Relaxed surfaces of Nb2Te3 (C2/m)

Miller indices refer to the conventional cell with roughly a = 15.3 Å, b = 3.7 Å, c = 10.7 Å, beta = 123.4°. A slab's termination, or an adsorbate's site, needn't be the most stable one. Unless it was free, the lattice is the bulk crystal's, which may come from another functional.

A (100) slab (8 Nb and 12 Te atoms), relaxed in r2SCAN:
20
Lattice="3.6196 0 0 0 10.4612 0 0 0 26.1038" pbc="T T F"
Te 0 7.922 7.396
Te 1.81 0.642 7.591
Te 1.81 4.633 7.701
Nb 0 2.636 8.484
Nb 1.81 7.214 9.388
Nb 0 9.763 9.459
Nb 1.81 3.86 10.359
Te 0 1.861 11.136
Te 0 5.862 11.206
Te 1.81 9.059 11.451
Te 1.81 4.018 14.653
Te 0 7.214 14.898
Te 0 0.754 14.968
Nb 1.81 9.216 15.744
Nb 0 3.313 16.645
Nb 1.81 5.862 16.716
Nb 0 10.441 17.62
Te 1.81 8.443 18.403
Te 1.81 1.973 18.513
Te 0 5.154 18.708

A (100) slab with H added as an adsorbate (1 H, 16 Nb and 24 Te atoms), relaxed in r2SCAN with the first 20 atoms held:
41
Lattice="7.2393 0 0 0 10.4612 0 0 0 26.1038" pbc="T T F"
Te 0 7.922 6.146
Te 3.62 7.922 6.146
Te 1.81 0.642 6.341
Te 5.429 0.642 6.341
Te 1.81 4.633 6.451
Te 5.429 4.633 6.451
Nb 0 2.636 7.234
Nb 3.62 2.636 7.234
Nb 1.81 7.214 8.138
Nb 5.429 7.214 8.138
Nb 0 9.763 8.209
Nb 3.62 9.763 8.209
Nb 1.81 3.86 9.109
Nb 5.429 3.86 9.109
Te 0 1.861 9.886
Te 3.62 1.861 9.886
Te 0 5.862 9.956
Te 3.62 5.862 9.956
Te 1.81 9.059 10.201
Te 5.429 9.059 10.201
Te 1.794 4.035 13.398
Te 5.446 4.035 13.398
Te 0 7.239 13.631
Te 3.62 7.236 13.599
Te 0 0.761 13.669
Te 3.62 0.799 13.698
Nb 1.834 9.229 14.454
Nb 5.405 9.229 14.454
Nb 0 3.287 15.405
Nb 3.62 3.341 15.366
Nb 1.818 5.907 15.437
Nb 5.421 5.907 15.437
Nb 3.62 0.015 16.333
Nb 0 0.046 16.391
Te 1.816 8.462 17.098
Te 5.424 8.462 17.098
Te 1.836 2.014 17.271
Te 5.403 2.014 17.271
Te 0 5.191 17.415
Te 3.62 5.179 17.426
H 0 0.09 18.182

A (100) slab with H added as an adsorbate (1 H, 16 Nb and 24 Te atoms), relaxed in r2SCAN with the first 20 atoms held:
41
Lattice="7.2393 0 0 0 10.4612 0 0 0 26.1038" pbc="T T F"
Te 0 7.922 6.146
Te 3.62 7.922 6.146
Te 1.81 0.642 6.341
Te 5.429 0.642 6.341
Te 1.81 4.633 6.451
Te 5.429 4.633 6.451
Nb 0 2.636 7.234
Nb 3.62 2.636 7.234
Nb 1.81 7.214 8.138
Nb 5.429 7.214 8.138
Nb 0 9.763 8.209
Nb 3.62 9.763 8.209
Nb 1.81 3.86 9.109
Nb 5.429 3.86 9.109
Te 0 1.861 9.886
Te 3.62 1.861 9.886
Te 0 5.862 9.956
Te 3.62 5.862 9.956
Te 1.81 9.059 10.201
Te 5.429 9.059 10.201
Te 5.421 4.001 13.39
Te 1.801 4.013 13.465
Te 3.61 0.749 13.71
Te 7.226 0.749 13.713
Te 3.6 7.2 13.657
Te 7.233 7.203 13.657
Nb 1.799 9.219 14.478
Nb 5.418 9.214 14.47
Nb 3.645 3.307 15.406
Nb 7.194 3.309 15.408
Nb 5.413 5.834 15.462
Nb 1.797 5.877 15.526
Nb 3.614 10.422 16.358
Nb 7.22 10.419 16.361
Te 5.415 8.432 17.139
Te 1.799 1.949 17.246
Te 1.8 8.459 17.159
Te 5.419 1.934 17.267
H 1.801 5.705 17.333
Te 3.722 5.084 17.498
Te 7.109 5.087 17.498

A (100) slab with H added as an adsorbate (1 H, 16 Nb and 24 Te atoms), relaxed in r2SCAN with the first 20 atoms held:
41
Lattice="7.2393 0 0 0 10.4612 0 0 0 26.1038" pbc="T T F"
Te 0 7.922 6.146
Te 3.62 7.922 6.146
Te 1.81 0.642 6.341
Te 5.429 0.642 6.341
Te 1.81 4.633 6.451
Te 5.429 4.633 6.451
Nb 0 2.636 7.234
Nb 3.62 2.636 7.234
Nb 1.81 7.214 8.138
Nb 5.429 7.214 8.138
Nb 0 9.763 8.209
Nb 3.62 9.763 8.209
Nb 1.81 3.86 9.109
Nb 5.429 3.86 9.109
Te 0 1.861 9.886
Te 3.62 1.861 9.886
Te 0 5.862 9.956
Te 3.62 5.862 9.956
Te 1.81 9.059 10.201
Te 5.429 9.059 10.201
Te 1.81 3.974 13.322
Te 5.429 3.906 13.47
Te 0.008 0.673 13.73
Te 3.611 0.673 13.73
Te 3.622 7.126 13.671
Te 7.237 7.126 13.671
Nb 1.81 9.139 14.494
Nb 5.429 9.14 14.494
Nb 0.099 3.227 15.416
Nb 3.521 3.227 15.416
Nb 1.81 5.76 15.488
Nb 5.429 5.762 15.505
H 1.81 3.919 15.917
Nb 0.001 10.34 16.383
Nb 3.619 10.34 16.383
Te 5.429 1.888 17.239
Te 1.81 8.34 17.151
Te 5.429 8.354 17.156
Te 1.81 1.807 17.381
Te 3.641 5.078 17.506
Te 7.218 5.078 17.506

A (100) slab with S added as an adsorbate (16 Nb, 1 S and 24 Te atoms), relaxed in r2SCAN with the first 20 atoms held:
41
Lattice="7.2393 0 0 0 10.4612 0 0 0 26.1038" pbc="T T F"
Te 0 7.922 6.146
Te 3.62 7.922 6.146
Te 1.81 0.642 6.341
Te 5.429 0.642 6.341
Te 1.81 4.633 6.451
Te 5.429 4.633 6.451
Nb 0 2.636 7.234
Nb 3.62 2.636 7.234
Nb 1.81 7.214 8.138
Nb 5.429 7.214 8.138
Nb 0 9.763 8.209
Nb 3.62 9.763 8.209
Nb 1.81 3.86 9.109
Nb 5.429 3.86 9.109
Te 0 1.861 9.886
Te 3.62 1.861 9.886
Te 0 5.862 9.956
Te 3.62 5.862 9.956
Te 1.81 9.059 10.201
Te 5.429 9.059 10.201
Te 1.776 4.022 13.248
Te 5.462 4.015 13.256
Te 3.625 7.181 13.421
Te 7.238 7.369 13.601
Te 3.62 0.883 13.71
Te 0.003 0.669 14.077
Nb 2.035 9.23 14.408
Nb 5.209 9.232 14.417
Nb 3.613 3.398 15.243
Nb 0.004 3.334 15.298
Nb 1.783 5.897 15.276
Nb 5.459 5.896 15.278
Nb 3.617 10.436 16.353
Te 1.83 8.371 16.976
Te 5.405 8.371 16.983
Nb 0.002 0.111 17.072
Te 1.899 2.178 17.203
Te 5.34 2.178 17.198
Te 0.005 5.213 17.313
Te 3.62 5.279 17.279
S 0.001 0.022 19.24

A (100) slab with S added as an adsorbate (16 Nb, 1 S and 24 Te atoms), relaxed in r2SCAN with the first 20 atoms held:
41
Lattice="7.2393 0 0 0 10.4612 0 0 0 26.1038" pbc="T T F"
Te 0 7.922 6.146
Te 3.62 7.922 6.146
Te 1.81 0.642 6.341
Te 5.429 0.642 6.341
Te 1.81 4.633 6.451
Te 5.429 4.633 6.451
Nb 0 2.636 7.234
Nb 3.62 2.636 7.234
Nb 1.81 7.214 8.138
Nb 5.429 7.214 8.138
Nb 0 9.763 8.209
Nb 3.62 9.763 8.209
Nb 1.81 3.86 9.109
Nb 5.429 3.86 9.109
Te 0 1.861 9.886
Te 3.62 1.861 9.886
Te 0 5.862 9.956
Te 3.62 5.862 9.956
Te 1.81 9.059 10.201
Te 5.429 9.059 10.201
Te 1.812 3.969 13.307
Te 5.432 4.032 13.273
Te 0.014 7.273 13.58
Te 3.61 7.273 13.58
Te 3.641 0.76 13.835
Te 7.222 0.76 13.834
Nb 5.432 9.2 14.553
Nb 1.812 9.253 14.578
Nb 3.673 3.351 15.321
Nb 7.19 3.35 15.321
Nb 5.431 5.871 15.313
Nb 1.812 5.826 15.353
Nb 0.114 10.453 16.514
Nb 3.507 10.454 16.514
Te 1.811 8.164 17.068
Te 5.431 2.02 17.245
Te 5.431 8.516 17.197
Te 1.812 2.679 17.338
Te 3.684 5.307 17.354
Te 7.179 5.306 17.354
S 1.81 0.386 18.309

A (100) slab (16 Nb and 24 Te atoms), relaxed in r2SCAN with the first 20 atoms held:
40
Lattice="7.2393 0 0 0 10.4612 0 0 0 26.1038" pbc="T T F"
Te 0 7.922 6.146
Te 3.62 7.922 6.146
Te 1.81 0.642 6.341
Te 5.429 0.642 6.341
Te 1.81 4.633 6.451
Te 5.429 4.633 6.451
Nb 0 2.636 7.234
Nb 3.62 2.636 7.234
Nb 1.81 7.214 8.138
Nb 5.429 7.214 8.138
Nb 0 9.763 8.209
Nb 3.62 9.763 8.209
Nb 1.81 3.86 9.109
Nb 5.429 3.86 9.109
Te 0 1.861 9.886
Te 3.62 1.861 9.886
Te 0 5.862 9.956
Te 3.62 5.862 9.956
Te 1.81 9.059 10.201
Te 5.429 9.059 10.201
Te 1.826 4.021 13.329
Te 5.446 4.022 13.329
Te 0.018 7.22 13.586
Te 3.637 7.219 13.587
Te 0.018 0.763 13.65
Te 3.637 0.763 13.652
Nb 1.827 9.226 14.419
Nb 5.447 9.227 14.419
Nb 0.017 3.318 15.319
Nb 3.637 3.318 15.319
Nb 1.829 5.87 15.393
Nb 5.446 5.87 15.393
Nb 0.018 10.443 16.299
Nb 3.638 10.443 16.299
Te 1.828 8.449 17.079
Te 5.447 8.449 17.079
Te 1.827 1.982 17.183
Te 5.447 1.982 17.183
Te 0.018 5.161 17.384
Te 3.638 5.161 17.385

A (100) slab (8 Nb and 12 Te atoms), relaxed in r2SCAN+rVV10:
20
Lattice="3.6963 0 0 0 10.5442 0 0 0 25.2072" pbc="T T F"
Te 0 7.904 7.405
Te 1.848 0.549 7.632
Te 1.848 4.569 7.704
Nb 0 2.583 8.415
Nb 1.848 7.151 9.358
Nb 0 9.741 9.475
Nb 1.848 3.725 10.369
Te 0 1.727 10.99
Te 0 5.775 11.013
Te 1.848 9.004 11.422
Te 1.848 3.844 13.785
Te 0 0.577 14.217
Te 0 7.073 14.194
Nb 1.848 9.124 14.839
Nb 0 3.108 15.732
Nb 1.848 5.698 15.849
Nb 0 10.266 16.793
Te 1.848 8.28 17.503
Te 1.848 1.756 17.575
Te 0 4.945 17.802

A (100) slab with Te4 beyond the crystal's formula (16 Nb and 28 Te atoms), relaxed in r2SCAN+rVV10:
44
Lattice="7.3927 0 0 0 10.5442 0 0 0 29.7824" pbc="T T F"
Te 0.477 4.831 7.748
Te 3.22 4.831 7.748
Te 3.701 10.198 9.81
Te 7.388 10.198 9.81
Te 5.544 2.785 9.96
Te 1.848 2.674 10.067
Te 5.544 6.904 10.09
Te 1.848 7.011 10.227
Nb 0.059 4.89 10.598
Nb 3.637 4.89 10.598
Nb 1.848 9.495 11.778
Nb 5.544 9.474 11.767
Nb 3.712 1.511 11.882
Nb 7.377 1.511 11.882
Nb 5.544 6.026 12.713
Nb 1.848 6.04 12.786
Te 3.7 4.038 13.251
Te 7.389 4.038 13.251
Te 3.704 8.076 13.372
Te 7.385 8.076 13.372
Te 1.848 0.786 13.843
Te 5.544 0.77 13.834
Te 1.848 6.145 15.948
Te 5.544 6.128 15.94
Te 0.008 9.383 16.411
Te 3.688 9.383 16.411
Te 0.004 2.876 16.532
Te 3.693 2.876 16.532
Nb 5.544 0.874 16.996
Nb 1.848 0.888 17.069
Nb 0.016 5.403 17.9
Nb 3.68 5.403 17.9
Nb 1.848 7.985 18.016
Nb 5.544 7.963 18.004
Nb 3.755 2.025 19.184
Nb 7.334 2.025 19.184
Te 5.544 10.448 19.556
Te 1.848 0.011 19.692
Te 5.544 4.24 19.716
Te 1.848 4.129 19.822
Te 0.005 7.26 19.973
Te 3.692 7.26 19.973
Te 4.173 2.083 22.034
Te 6.916 2.083 22.034

A (100) slab with Te2 beyond the crystal's formula (16 Nb and 26 Te atoms), relaxed in r2SCAN+rVV10:
42
Lattice="3.6963 0 0 0 21.0884 0 0 0 29.7824" pbc="T T F"
Te 0 14.959 7.892
Te 0 20.79 9.709
Te 0 10.182 9.793
Te 1.848 2.886 9.937
Te 1.848 13.283 10.044
Te 1.848 6.901 10.052
Te 1.848 17.518 10.096
Nb 0 15.471 10.606
Nb 0 4.915 10.739
Nb 1.848 9.465 11.747
Nb 1.848 20.046 11.669
Nb 0 1.54 11.78
Nb 0 12.034 11.877
Nb 1.848 6.028 12.715
Nb 1.848 16.603 12.717
Te 0 4.034 13.301
Te 0 14.591 13.25
Te 0 18.658 13.3
Te 0 8.068 13.373
Te 1.848 0.8 13.731
Te 1.848 11.299 13.83
Te 1.848 16.703 15.952
Te 1.848 6.114 16.052
Te 0 19.935 16.409
Te 0 2.88 16.481
Te 0 9.344 16.483
Te 0 13.411 16.532
Nb 1.848 0.886 17.067
Nb 1.848 11.4 17.065
Nb 0 15.968 17.905
Nb 0 5.375 18.003
Nb 1.848 18.538 18.036
Nb 1.848 7.957 18.114
Nb 0 2 19.044
Nb 0 12.532 19.177
Te 1.848 0.014 19.73
Te 1.848 10.485 19.686
Te 1.848 14.719 19.738
Te 1.848 4.028 19.845
Te 0 17.821 19.989
Te 0 7.213 20.074
Te 0 13.043 21.89
